Relaxed structures: I-42d ZnSiAs2(100) on P43212 ZnP2(001)

2 cells of ZnSiAs2(100) on 5 of ZnP2(001), with [010] along [120]; the film is strained by +3.3% and +0.7% in the plane and −1.8% along its normal. The learned potential PET-MAD placed the film on the substrate, for up to three pairs of terminations. DFT then relaxed up to 6 Å on each side of the interface, with the rest of the substrate held and the rest of the film rigid, and the same atoms of each slab alone.

The interface (64 As, 80 P, 32 Si and 72 Zn atoms), relaxed in r2SCAN+rVV10:
248
Lattice="5.0366 10.0732 0 -10.0732 5.0366 0 0 0 53.76" pbc="T T F"
P -1.407 1.012 7.128
P -6.443 6.048 7.128
P -1.407 6.048 7.128
P -6.443 11.085 7.128
P -1.407 11.085 7.128
Zn -8.041 4.403 7.536
Zn -3.005 4.403 7.536
Zn 2.032 4.403 7.536
Zn -3.005 9.44 7.536
Zn 2.032 9.44 7.536
P -2.405 2.392 8.478
P -10.039 5.072 8.523
P -5.003 5.072 8.523
P 0.034 5.072 8.523
P -7.441 7.429 8.478
P -2.405 7.429 8.478
P 2.632 7.429 8.478
P -5.003 10.109 8.523
P 0.034 10.109 8.523
P -2.405 12.465 8.478
P -9.102 6.626 9.721
P -4.066 6.626 9.721
P 0.971 6.626 9.721
P -4.066 11.663 9.721
P 0.971 11.663 9.721
Zn -5.735 3.268 9.868
Zn -0.698 3.268 9.868
Zn -5.735 8.305 9.868
Zn -0.698 8.305 9.868
Zn -5.735 13.341 9.868
Zn -8.33 5.718 11.721
Zn -3.293 5.718 11.721
Zn 1.743 5.718 11.721
Zn -3.293 10.755 11.721
Zn 1.743 10.755 11.721
P -6.642 4.037 11.875
P -1.606 4.037 11.875
P -6.642 9.074 11.875
P -1.606 9.074 11.875
P 3.431 9.074 11.875
P -2.477 2.422 13.103
P -5.078 4.94 13.069
P -0.042 4.94 13.069
P -7.513 7.459 13.103
P -2.477 7.459 13.103
P 2.56 7.459 13.103
P -5.078 9.977 13.069
P -0.042 9.977 13.069
P -2.477 12.495 13.103
P -5.078 15.014 13.069
P -0.913 1.519 14.297
P -5.949 6.556 14.297
P -0.913 6.556 14.297
P -5.949 11.592 14.297
P -0.913 11.592 14.297
Zn -4.262 3.2 14.451
Zn 0.775 3.2 14.451
Zn -4.262 8.236 14.451
Zn 0.775 8.236 14.451
Zn -4.262 13.273 14.451
Zn -6.873 5.811 16.312
Zn -1.837 5.811 16.312
Zn -6.873 10.848 16.312
Zn -1.837 10.848 16.312
Zn 3.2 10.848 16.312
P -3.518 4.124 16.466
P 1.519 4.124 16.466
P -3.518 9.16 16.466
P 1.519 9.161 16.466
P -3.518 14.197 16.466
P -2.615 2.56 17.66
P -5.133 4.995 17.695
P -0.096 4.995 17.695
P -7.651 7.597 17.66
P -2.615 7.597 17.66
P 2.422 7.597 17.66
P -5.133 10.032 17.695
P -0.096 10.032 17.695
P 4.94 10.032 17.695
P -2.615 12.633 17.66
P -6.027 3.423 18.91
P -1.002 3.428 18.891
P -6.027 8.464 18.885
P -1.014 8.472 18.917
P 4.051 8.453 18.875
Zn -4.378 6.772 19.039
Zn 0.683 6.79 19.027
Zn 0.673 11.828 18.991
Zn 0.707 1.726 19.053
Zn -4.333 11.804 19.092
Zn -1.878 4.439 20.8
Zn 3.307 9.42 20.841
Zn -6.732 9.361 20.91
Zn -1.847 9.405 20.914
Zn -6.681 4.201 21.048
P -8.318 5.957 20.99
P 1.667 5.998 20.981
P 1.608 11.083 20.964
P -3.605 6.055 21.126
P -3.473 11.086 21.187
P -2.526 2.631 22.144
P -9.926 5.049 22.104
P 0.002 5.103 22.056
P -7.568 7.62 22.24
P 2.496 7.679 22.195
P -0.017 10.287 22.153
P -2.78 7.698 22.342
P -5.047 10.145 22.362
P -5.023 5.111 22.491
P -2.519 12.605 22.52
P 0.657 8.397 22.98
P 0.837 3.531 23.328
Zn -0.736 1.709 23.394
Zn -1.019 6.709 23.398
P -3.99 3.451 23.546
Zn -5.779 12.023 23.502
P -4.051 13.705 23.63
P -4.303 8.499 23.665
Zn -6.116 6.781 23.946
Zn -0.657 11.774 23.909
As 2.193 4.849 24.759
As 3.144 10.231 24.818
As -2.2 4.207 24.941
As -0.019 8.334 25.16
Zn -6.697 5.391 26.042
Zn -3.635 8.502 25.972
Si -0.239 10.666 26.017
Zn -5.395 13.795 25.98
Zn -7.62 7.804 26.068
Si -1.795 1.952 26.224
Si 1.026 6.459 26.166
Si -2.939 6.08 26.283
As 0.332 2.367 27.346
As 2.979 7.293 27.257
As -2.15 10.025 27.304
As -3.34 13.903 27.319
As -4.699 5.034 27.481
As -5.771 8.634 27.459
As -0.879 6.122 27.55
As 1.449 11.323 27.577
Zn 2.283 9.29 28.701
Si -6.466 10.56 28.721
Si -2.827 11.887 28.651
Si -9.102 5.593 28.759
Zn -1.508 8.16 28.81
Zn -4.193 3.132 28.927
Zn -0.205 4.212 28.866
Si -5.33 6.81 28.878
As -4.644 11.259 30.05
As 1.725 5.014 30.137
As -7.243 6.204 30.127
As 4.165 10.028 30.128
As -2.174 3.671 30.221
As -3.434 7.39 30.172
As 0.399 8.726 30.208
As -1.056 12.414 30.173
Si -1.527 1.796 31.524
Zn -6.564 4.307 31.516
Si -2.788 5.57 31.526
Si 0.991 6.832 31.524
Zn -7.82 8.091 31.519
Zn -4.046 9.344 31.516
Si -0.27 10.606 31.526
Zn -5.301 13.127 31.519
As -0.897 6.199 32.834
As 1.621 11.236 32.834
As 0.343 2.361 32.891
As -4.656 5 32.894
As 2.861 7.397 32.891
As -2.138 10.036 32.894
As -5.933 8.719 32.956
As -3.415 13.755 32.956
Zn -4.042 3.054 34.265
Zn -0.269 4.307 34.263
Si -9.084 5.57 34.272
Si -5.305 6.832 34.27
Zn -1.524 8.091 34.265
Zn 2.25 9.344 34.263
Si -6.566 10.606 34.272
Si -2.786 11.869 34.27
As 1.64 5 35.64
As -7.193 6.199 35.58
As -3.434 7.397 35.638
As 4.158 10.036 35.64
As -4.675 11.236 35.58
As -0.916 12.434 35.638
As -2.155 3.682 35.703
As 0.363 8.719 35.703
Si -1.527 1.796 37.017
Zn -6.564 4.307 37.009
Si -2.788 5.57 37.018
Si 0.991 6.832 37.017
Zn -7.82 8.091 37.012
Zn -4.046 9.344 37.009
Si -0.27 10.606 37.018
Zn -5.301 13.127 37.012
As -0.897 6.199 38.327
As 1.621 11.236 38.327
As 0.343 2.361 38.384
As -4.656 5 38.386
As 2.861 7.397 38.384
As -5.933 8.719 38.449
As -2.138 10.036 38.386
As -3.415 13.755 38.449
Zn -4.042 3.054 39.758
Zn -0.269 4.307 39.755
Si -9.084 5.57 39.765
Si -5.305 6.832 39.763
Zn -1.524 8.091 39.758
Zn 2.25 9.344 39.755
Si -6.566 10.606 39.765
Si -2.786 11.869 39.763
As 1.64 5 41.133
As -7.193 6.199 41.073
As -3.434 7.397 41.13
As 4.158 10.036 41.133
As -4.675 11.236 41.073
As -0.916 12.434 41.13
As -2.155 3.682 41.195
As 0.363 8.719 41.195
Zn -7.928 8.039 42.402
Zn -5.409 13.076 42.402
Zn -6.478 4.326 42.504
Si -2.718 5.571 42.535
Zn -3.959 9.362 42.504
Si -0.2 10.608 42.535
Si -1.529 1.842 42.565
Si 0.989 6.879 42.565
As -5.993 8.585 43.646
As -3.474 13.622 43.646
As 0.379 2.281 43.943
As -4.563 5.089 43.932
As 2.897 7.318 43.943
As -2.045 10.126 43.932
As -0.853 6.185 43.972
As 1.666 11.221 43.972
Zn 0.908 4.51 44.937
Zn 3.426 9.546 44.937
Zn -4.71 2.98 45.071
Si -9.294 5.227 45.085
Zn -2.191 8.017 45.071
Si -6.776 10.264 45.085
Si -5.523 6.877 45.222
Si -3.005 11.914 45.222
As -7.308 5.553 46.54
As -4.79 10.589 46.54
As -4.027 8.13 46.679
As -1.509 13.167 46.679

The strained slab of I-42d ZnSiAs2(100) alone (64 As, 32 Si and 32 Zn atoms), relaxed in r2SCAN+rVV10:
128
Lattice="5.0366 10.0732 0 -10.0732 5.0366 0 0 0 35.84" pbc="T T F"
As 0.686 5.03 6.905
As 3.205 10.067 6.906
As -1.714 4.157 7.059
As 0.806 9.193 7.06
Si -1.717 1.925 8.38
Si 0.8 6.96 8.38
Si -2.68 5.926 8.506
Zn -8.183 8.669 8.496
Si -0.161 10.962 8.507
Zn -5.665 13.706 8.496
Zn -6.031 3.226 8.613
Zn -3.513 8.262 8.613
As 0.291 2.238 9.633
As -4.594 4.981 9.621
As 2.809 7.275 9.632
As -5.915 8.665 9.564
As -2.076 10.018 9.621
As -3.396 13.702 9.564
As -0.861 6.332 9.941
As 1.657 11.369 9.941
Zn -0.218 4.245 11.044
Si -9.044 5.494 10.997
Si -5.412 6.763 10.972
Zn 2.3 9.281 11.044
Si -6.526 10.531 10.997
Si -2.894 11.8 10.972
Zn -4.11 3.175 11.221
Zn -1.592 8.212 11.221
As -7.227 6.169 12.349
As -4.709 11.206 12.349
As 1.689 4.969 12.414
As -3.564 7.365 12.411
As 4.208 10.006 12.414
As -1.046 12.401 12.411
As -2.131 3.698 12.51
As 0.388 8.734 12.51
Si -1.537 1.784 13.796
Zn -6.574 4.295 13.788
Si -2.798 5.558 13.798
Si 0.982 6.82 13.796
Zn -7.829 8.079 13.791
Zn -4.055 9.332 13.788
Si -0.279 10.594 13.798
Zn -5.311 13.115 13.791
As -0.907 6.188 15.106
As 1.612 11.224 15.106
As 0.334 2.349 15.163
As -4.666 4.988 15.166
As 2.852 7.386 15.163
As -5.942 8.707 15.228
As -2.147 10.025 15.166
As -3.424 13.744 15.228
Zn -4.052 3.042 16.537
Zn -0.278 4.295 16.535
Si -9.094 5.558 16.544
Si -5.314 6.82 16.542
Zn -1.533 8.079 16.537
Zn 2.24 9.332 16.535
Si -6.575 10.594 16.544
Si -2.796 11.857 16.542
As 1.63 4.988 17.912
As -7.202 6.188 17.852
As -3.444 7.386 17.909
As 4.149 10.025 17.912
As -4.684 11.224 17.852
As -0.926 12.422 17.909
As -2.165 3.671 17.974
As 0.354 8.707 17.974
Si -1.537 1.784 19.288
Zn -6.574 4.295 19.281
Si -2.798 5.558 19.29
Si 0.982 6.82 19.288
Zn -7.829 8.079 19.283
Zn -4.055 9.332 19.281
Si -0.279 10.594 19.29
Zn -5.311 13.115 19.283
As -0.907 6.188 20.599
As 1.612 11.224 20.599
As 0.334 2.349 20.656
As -4.666 4.988 20.658
As 2.852 7.386 20.656
As -5.942 8.707 20.721
As -2.147 10.025 20.658
As -3.424 13.744 20.721
Zn -4.052 3.042 22.03
Zn -0.278 4.295 22.027
Si -9.094 5.558 22.037
Si -5.314 6.82 22.035
Zn -1.533 8.079 22.03
Zn 2.24 9.332 22.027
Si -6.575 10.594 22.037
Si -2.796 11.857 22.035
As -7.202 6.188 23.345
As -4.684 11.224 23.345
As 1.63 4.988 23.404
As -3.444 7.386 23.402
As 4.149 10.025 23.404
As -0.926 12.422 23.402
As -2.165 3.671 23.467
As 0.354 8.707 23.467
Zn -7.937 8.027 24.674
Zn -5.419 13.064 24.674
Si -1.539 1.83 24.837
Zn -6.487 4.314 24.776
Si -2.727 5.559 24.807
Si 0.979 6.867 24.837
Zn -3.969 9.351 24.776
Si -0.209 10.596 24.807
As -6.002 8.574 25.918
As -3.484 13.61 25.918
As 0.369 2.269 26.215
As -4.572 5.077 26.203
As -0.862 6.173 26.243
As 2.888 7.306 26.215
As -2.054 10.114 26.203
As 1.656 11.21 26.243
Zn 0.899 4.498 27.209
Zn 3.417 9.535 27.209
Zn -4.719 2.969 27.343
Zn -2.201 8.005 27.343
Si -9.304 5.216 27.357
Si -6.785 10.252 27.357
Si -5.532 6.865 27.494
Si -3.014 11.902 27.494
As -7.318 5.541 28.812
As -4.799 10.578 28.812
As -4.037 8.119 28.951
As -1.518 13.155 28.951
